Relaxed structures from a DFT study of the etch step *Ga + *OH + HCl(g) → *Ga-Cl + H2O(g) (HCl turning OH into H2O) on GaN(0001), with OH on three in four of the top Ga atoms and H2O on the rest

They can include metastable forms and reference structures, such as a clean host or a free molecule. Learned potentials proposed many of the starting structures, and made any amorphous part.

A slab (ClGa48H23N48O11), relaxed in r2SCAN+rVV10 with the first 57 atoms held:
131
Lattice="11.0056 0 0 -5.5028 9.5311 0 0 0 27.5" pbc="T T F"
H 1.828 0.011 6
H -0.904 1.588 6.001
H 1.827 3.166 6.001
H 7.331 3.188 6
H 4.599 4.765 6.001
H 7.33 6.343 6
H 1.828 6.365 6.001
H -0.904 7.942 6.001
H 1.828 9.52 6.001
N 7.339 0.003 7.021
N 4.586 1.588 6.954
N 10.085 1.588 7.021
N 1.836 3.18 7.021
N 7.339 3.174 7.02
N -0.917 4.766 6.954
N 4.582 4.765 7.021
N -3.667 6.357 7.02
N 1.836 6.351 7.021
N -0.921 7.942 7.021
N 4.586 7.943 6.954
N -3.667 9.528 7.02
Ga 3.708 0.068 7.604
Ga 0.917 1.588 7.64
Ga 6.341 1.589 7.604
Ga 3.708 3.109 7.604
Ga -1.795 3.245 7.604
Ga 0.839 4.766 7.604
Ga 6.42 4.765 7.64
Ga -1.795 6.286 7.604
Ga 3.708 6.422 7.604
Ga 0.917 7.943 7.641
Ga 6.342 7.943 7.604
Ga 3.708 9.463 7.603
N 3.668 0 9.56
N 9.171 0 9.56
N 0.917 1.589 9.56
N 6.42 1.589 9.56
N -1.834 3.177 9.56
N 3.668 3.177 9.56
N 0.917 4.766 9.56
N 6.42 4.766 9.56
N -1.834 6.354 9.56
N 3.668 6.354 9.56
N -4.586 7.943 9.56
N 0.917 7.943 9.56
Ga 1.834 0 10.198
Ga 7.337 0 10.198
Ga -0.917 1.589 10.198
Ga 4.586 1.589 10.198
Ga 1.834 3.177 10.198
Ga 7.337 3.177 10.198
Ga -0.917 4.766 10.198
Ga 4.586 4.766 10.198
Ga -3.669 6.354 10.198
Ga 1.834 6.354 10.198
Ga -0.917 7.943 10.198
Ga 4.586 7.943 10.198
N -0.915 1.604 12.132
N 4.583 1.592 12.144
N 1.835 3.176 12.143
N 7.336 3.163 12.142
N 4.59 4.77 12.141
N 7.342 6.342 12.136
N 1.827 6.357 12.149
N -0.907 7.943 12.15
N 4.586 7.953 12.132
N -3.67 9.526 12.127
N 1.825 9.52 12.146
N -0.918 4.772 12.152
Ga 3.664 0 12.784
Ga 9.169 0.019 12.768
Ga 0.917 1.577 12.776
Ga 6.414 1.575 12.807
Ga -1.838 3.184 12.799
Ga 3.671 3.18 12.781
Ga 0.915 4.765 12.793
Ga 6.431 4.752 12.784
Ga -1.835 6.363 12.803
Ga 3.668 6.368 12.765
Ga 0.918 7.94 12.836
Ga 6.425 7.932 12.767
N 3.651 0.006 14.709
N 9.183 0.037 14.693
N 0.926 1.571 14.702
N -1.843 3.197 14.748
N 3.67 3.205 14.742
N 6.431 4.738 14.719
N 3.683 6.386 14.706
N 6.424 7.917 14.699
N 6.4 1.56 14.755
N 0.918 4.754 14.756
N -1.841 6.369 14.757
N 0.926 7.926 14.806
Ga 1.831 3.153 15.311
Ga 4.604 4.792 15.283
Ga 4.598 7.984 15.27
Ga 7.36 0 15.421
Ga -0.902 1.613 15.377
Ga 4.562 1.582 15.378
Ga 7.329 3.148 15.402
Ga -0.924 4.781 15.367
Ga 1.865 6.336 15.407
Ga 7.326 6.343 15.381
Ga -0.935 7.974 15.414
Ga -3.674 9.513 15.367
O 4.262 1.693 17.197
O -0.587 1.797 17.175
O 1.917 2.852 17.22
O 7.434 2.98 17.223
O 4.691 5.046 17.193
O 2.326 6.106 17.174
O 6.977 6.268 17.198
O -1.18 8.33 17.194
O 4.646 8.266 17.184
O -3.968 9.403 17.183
O 2.243 9.476 17.217
H 2.764 2.312 17.397
H 3.837 5.532 17.431
H 5.535 5.591 17.38
H 3.833 8.812 17.416
H 5.509 8.765 17.385
H 1.097 2.334 17.459
H 4.331 0.791 17.557
H 7.679 0.844 17.575
H -1.285 2.31 17.605
H 6.559 2.922 17.628
Cl -0.833 5.033 17.584
H -3.294 8.816 17.558
H 7.631 5.725 17.659
H 1.611 5.773 17.728
H -0.823 7.651 17.777

A slab (ClGa48H23N48O11), relaxed in r2SCAN+rVV10 with the first 57 atoms held:
131
Lattice="11.0056 0 0 -5.5028 9.5311 0 0 0 27.5" pbc="T T F"
H 1.828 0.011 6
H -0.904 1.588 6.001
H 1.827 3.166 6.001
H 7.331 3.188 6
H 4.599 4.765 6.001
H 7.33 6.343 6
H 1.828 6.365 6.001
H -0.904 7.942 6.001
H 1.828 9.52 6.001
N 7.339 0.003 7.021
N 4.586 1.588 6.954
N 10.085 1.588 7.021
N 1.836 3.18 7.021
N 7.339 3.174 7.02
N -0.917 4.766 6.954
N 4.582 4.765 7.021
N -3.667 6.357 7.02
N 1.836 6.351 7.021
N -0.921 7.942 7.021
N 4.586 7.943 6.954
N -3.667 9.528 7.02
Ga 3.708 0.068 7.604
Ga 0.917 1.588 7.64
Ga 6.341 1.589 7.604
Ga 3.708 3.109 7.604
Ga -1.795 3.245 7.604
Ga 0.839 4.766 7.604
Ga 6.42 4.765 7.64
Ga -1.795 6.286 7.604
Ga 3.708 6.422 7.604
Ga 0.917 7.943 7.641
Ga 6.342 7.943 7.604
Ga 3.708 9.463 7.603
N 3.668 0 9.56
N 9.171 0 9.56
N 0.917 1.589 9.56
N 6.42 1.589 9.56
N -1.834 3.177 9.56
N 3.668 3.177 9.56
N 0.917 4.766 9.56
N 6.42 4.766 9.56
N -1.834 6.354 9.56
N 3.668 6.354 9.56
N -4.586 7.943 9.56
N 0.917 7.943 9.56
Ga 1.834 0 10.198
Ga 7.337 0 10.198
Ga -0.917 1.589 10.198
Ga 4.586 1.589 10.198
Ga 1.834 3.177 10.198
Ga 7.337 3.177 10.198
Ga -0.917 4.766 10.198
Ga 4.586 4.766 10.198
Ga -3.669 6.354 10.198
Ga 1.834 6.354 10.198
Ga -0.917 7.943 10.198
Ga 4.586 7.943 10.198
N -0.916 1.603 12.133
N 4.584 1.593 12.144
N 1.833 3.18 12.149
N 7.337 3.163 12.142
N 4.591 4.768 12.139
N 7.342 6.339 12.135
N 1.826 6.357 12.148
N -0.911 7.942 12.146
N 4.587 7.954 12.131
N -3.671 9.527 12.128
N 1.827 9.521 12.144
N -0.913 4.771 12.156
Ga 3.665 0.001 12.781
Ga 9.169 0.018 12.771
Ga 0.915 1.579 12.776
Ga 6.415 1.576 12.804
Ga -1.837 3.185 12.803
Ga 3.671 3.18 12.783
Ga 0.918 4.77 12.809
Ga 6.43 4.75 12.786
Ga -1.835 6.36 12.802
Ga 3.668 6.366 12.758
Ga -4.58 7.931 12.764
Ga 0.914 7.942 12.826
N 3.651 0.008 14.708
N 9.181 0.033 14.701
N 0.923 1.573 14.704
N 3.672 3.203 14.747
N 6.427 4.734 14.723
N 3.681 6.382 14.691
N 6.427 7.916 14.694
N 6.402 1.558 14.751
N -1.842 3.197 14.751
N 0.929 4.768 14.786
N -1.844 6.365 14.753
N 0.912 7.936 14.786
Ga 1.831 3.153 15.316
Ga 4.6 4.796 15.284
Ga 4.599 7.975 15.267
Ga -0.904 1.613 15.381
Ga 4.566 1.58 15.376
Ga 7.33 3.146 15.408
Ga -0.926 4.782 15.388
Ga 7.325 6.339 15.381
Ga 1.861 6.369 15.416
Ga -0.942 7.969 15.406
Ga -3.672 9.513 15.355
Ga 1.853 9.528 15.41
O 4.291 1.682 17.2
O -0.599 1.765 17.184
O 1.923 2.848 17.223
O 7.389 2.943 17.225
O 4.634 5.109 17.191
O 2.3 6.33 17.201
O 6.96 6.254 17.195
O -1.189 8.289 17.194
O 4.751 8.273 17.176
O -3.938 9.385 17.181
O 2.199 9.365 17.216
H 5.658 8.751 17.346
H 2.764 2.312 17.409
H 5.506 5.615 17.375
H 3.819 5.662 17.416
H 3.986 8.845 17.437
H 1.104 2.338 17.473
H -3.239 8.815 17.54
H 7.591 0.697 17.641
H 4.356 0.782 17.562
H -1.283 2.3 17.61
H 6.503 2.844 17.598
Cl -0.926 4.995 17.589
H 7.607 5.696 17.649
H 2.076 7.153 17.655
H -0.928 7.542 17.746

A slab (ClGa48H23N48O11), relaxed in r2SCAN+rVV10 with the first 57 atoms held:
131
Lattice="11.0056 0 0 -5.5028 9.5311 0 0 0 27.5" pbc="T T F"
H 1.83 0.01 6
H -0.9 1.59 6
H 1.83 3.17 6
H 7.33 3.19 6
H 4.6 4.77 6
H 7.33 6.34 6
H 1.83 6.37 6
H -0.9 7.94 6
H 1.83 9.52 6
N 7.34 0 7.02
N 4.59 1.59 6.95
N 10.08 1.59 7.02
N 1.84 3.18 7.02
N 7.34 3.17 7.02
N -0.92 4.77 6.95
N 4.58 4.77 7.02
N -3.67 6.36 7.02
N 1.84 6.35 7.02
N -0.92 7.94 7.02
N 4.59 7.94 6.95
N -3.67 9.53 7.02
Ga 3.71 0.07 7.6
Ga 0.92 1.59 7.64
Ga 6.34 1.59 7.6
Ga 3.71 3.11 7.6
Ga -1.79 3.24 7.6
Ga 0.84 4.77 7.6
Ga 6.42 4.77 7.64
Ga -1.8 6.29 7.6
Ga 3.71 6.42 7.6
Ga 0.92 7.94 7.64
Ga 6.34 7.94 7.6
Ga 3.71 9.46 7.6
N 3.67 0 9.56
N 9.17 0 9.56
N 0.92 1.59 9.56
N 6.42 1.59 9.56
N -1.83 3.18 9.56
N 3.67 3.18 9.56
N 0.92 4.77 9.56
N 6.42 4.77 9.56
N -1.83 6.35 9.56
N 3.67 6.35 9.56
N 0.92 7.94 9.56
N 6.416 7.94 9.56
Ga 1.83 0 10.2
Ga 7.34 0 10.2
Ga 4.59 1.59 10.2
Ga 10.086 1.59 10.2
Ga 1.83 3.18 10.2
Ga 7.34 3.18 10.2
Ga -0.92 4.77 10.2
Ga 4.59 4.77 10.2
Ga 1.83 6.35 10.2
Ga 7.336 6.35 10.2
Ga -0.92 7.94 10.2
Ga 4.59 7.94 10.2
N -0.914 1.603 12.135
N 1.834 3.175 12.146
N 7.337 3.163 12.144
N 4.589 4.771 12.141
N 7.342 6.342 12.136
N 1.828 6.354 12.146
N -0.912 7.942 12.148
N 4.586 7.955 12.136
N -3.669 9.525 12.131
N 1.825 9.525 12.15
N 4.587 1.592 12.151
N -0.917 4.775 12.152
Ga 3.666 0 12.788
Ga 9.168 0.02 12.775
Ga 0.917 1.576 12.78
Ga 6.416 1.579 12.82
Ga -1.835 3.187 12.798
Ga 3.672 3.18 12.784
Ga 0.915 4.764 12.794
Ga 6.429 4.753 12.783
Ga -1.836 6.362 12.807
Ga 3.667 6.368 12.766
Ga -4.58 7.932 12.771
Ga 0.916 7.937 12.82
N 3.655 0.002 14.717
N 9.18 0.041 14.707
N 0.928 1.567 14.708
N -1.837 3.201 14.74
N 3.671 3.202 14.748
N 6.425 4.738 14.71
N 3.68 6.387 14.707
N 6.425 7.917 14.703
N 6.407 1.562 14.782
N 0.921 4.753 14.755
N -1.847 6.366 14.764
N 0.919 7.918 14.773
Ga 1.83 3.152 15.311
Ga 4.604 4.792 15.288
Ga 4.598 7.982 15.272
Ga -0.902 1.62 15.379
Ga 4.561 1.582 15.39
Ga 7.336 3.157 15.41
Ga -0.922 4.779 15.373
Ga 1.86 6.341 15.399
Ga 7.316 6.335 15.388
Ga -0.929 7.964 15.404
Ga -3.671 9.509 15.372
Ga 1.857 9.51 15.405
O 4.232 1.673 17.205
O -0.6 1.78 17.177
O 1.896 2.858 17.224
O 7.481 3.236 17.222
O 4.642 5.07 17.194
O 2.278 6.143 17.186
O 6.989 6.244 17.207
O 4.664 8.237 17.19
O -0.995 8.303 17.208
O -3.959 9.382 17.191
O 2.248 9.372 17.197
H 2.734 2.308 17.406
H 3.785 5.56 17.416
H 5.476 5.619 17.385
H 3.836 8.751 17.43
H 5.514 8.755 17.392
H 1.066 2.354 17.464
H 4.29 0.775 17.57
H 9.654 2.205 17.614
Cl -0.79 5.032 17.586
H 7.467 5.48 17.571
H -3.319 8.764 17.573
H 6.777 2.752 17.669
H 1.57 5.715 17.686
H -0.933 7.492 17.728
H 1.55 8.929 17.692

A slab (ClGa48H23N48O11), relaxed in r2SCAN+rVV10 with the first 57 atoms held:
131
Lattice="11.0056 0 0 -5.5028 9.5311 0 0 0 27.5" pbc="T T F"
H 1.828 0.011 6
H -0.904 1.588 6.001
H 1.827 3.166 6.001
H 7.331 3.188 6
H 4.599 4.765 6.001
H 7.33 6.343 6
H 1.828 6.365 6.001
H -0.904 7.942 6.001
H 1.828 9.52 6.001
N 7.339 0.003 7.021
N 4.586 1.588 6.954
N 10.085 1.588 7.021
N 1.836 3.18 7.021
N 7.339 3.174 7.02
N -0.917 4.766 6.954
N 4.582 4.765 7.021
N -3.667 6.357 7.02
N 1.836 6.351 7.021
N -0.921 7.942 7.021
N 4.586 7.943 6.954
N -3.667 9.528 7.02
Ga 3.708 0.068 7.604
Ga 0.917 1.588 7.64
Ga 6.341 1.589 7.604
Ga 3.708 3.109 7.604
Ga -1.795 3.245 7.604
Ga 0.839 4.766 7.604
Ga 6.42 4.765 7.64
Ga -1.795 6.286 7.604
Ga 3.708 6.422 7.604
Ga 0.917 7.943 7.641
Ga 6.342 7.943 7.604
Ga 3.708 9.463 7.603
N 3.668 0 9.56
N 9.171 0 9.56
N 0.917 1.589 9.56
N 6.42 1.589 9.56
N -1.834 3.177 9.56
N 3.668 3.177 9.56
N 0.917 4.766 9.56
N 6.42 4.766 9.56
N -1.834 6.354 9.56
N 3.668 6.354 9.56
N -4.586 7.943 9.56
N 0.917 7.943 9.56
Ga 1.834 0 10.198
Ga 7.337 0 10.198
Ga -0.917 1.589 10.198
Ga 4.586 1.589 10.198
Ga 1.834 3.177 10.198
Ga 7.337 3.177 10.198
Ga -0.917 4.766 10.198
Ga 4.586 4.766 10.198
Ga -3.669 6.354 10.198
Ga 1.834 6.354 10.198
Ga -0.917 7.943 10.198
Ga 4.586 7.943 10.198
N -0.921 1.6 12.139
N 4.589 1.585 12.144
N 1.834 3.178 12.136
N 4.599 4.763 12.134
N -3.667 6.35 12.138
N 1.83 6.353 12.141
N -0.909 7.938 12.143
N 4.573 7.949 12.128
N -3.673 9.529 12.131
N 1.824 9.527 12.148
N 7.343 3.176 12.156
N -0.916 4.771 12.156
Ga 9.167 0.009 12.783
Ga 0.914 1.589 12.769
Ga 6.422 1.588 12.801
Ga -1.828 3.188 12.818
Ga 3.671 3.18 12.771
Ga 0.919 4.764 12.799
Ga 6.429 4.768 12.802
Ga -1.837 6.36 12.81
Ga 3.672 6.352 12.769
Ga 0.919 7.935 12.814
Ga 6.403 7.934 12.762
Ga -1.836 9.521 12.767
N 9.163 0.025 14.712
N 0.918 1.583 14.7
N 3.678 3.178 14.71
N 3.681 6.343 14.691
N 6.384 7.938 14.688
N -1.851 9.52 14.71
N 6.408 1.589 14.77
N -1.82 3.196 14.784
N 0.938 4.749 14.753
N 6.437 4.77 14.75
N -1.85 6.375 14.753
N 0.922 7.918 14.772
Ga 4.561 1.585 15.293
Ga -3.694 9.515 15.265
Ga -0.906 1.589 15.37
Ga 1.851 3.153 15.355
Ga 7.344 3.184 15.401
Ga -0.906 4.807 15.432
Ga 4.598 4.77 15.358
Ga 1.859 6.331 15.354
Ga 7.321 6.374 15.39
Ga -0.922 7.941 15.415
Ga 4.558 7.949 15.351
Ga 1.843 9.523 15.4
O 7.582 0.003 17.207
O -0.54 1.5 17.187
O 4.204 1.513 17.205
O 2.013 2.899 17.186
O 4.448 4.834 17.182
O -0.748 5.309 17.168
O 2.301 6.297 17.245
O -3.757 6.81 17.185
O 4.254 7.915 17.18
O -0.904 8.409 17.196
O -3.931 9.325 17.188
H 3.094 6.989 17.319
H 0.707 0.215 17.427
H 3.306 1.979 17.37
H 2.826 5.473 17.436
H -3.96 8.293 17.355
H 3.7 8.691 17.404
H 4.177 0.55 17.465
H 1.193 2.492 17.512
Cl 7.333 3.289 17.595
H 4.917 4.124 17.635
H 9.667 1.559 17.728
H -0.165 4.765 17.706
H 6.693 6.223 17.71
H -1.003 7.622 17.748
H 1.279 9.274 17.68
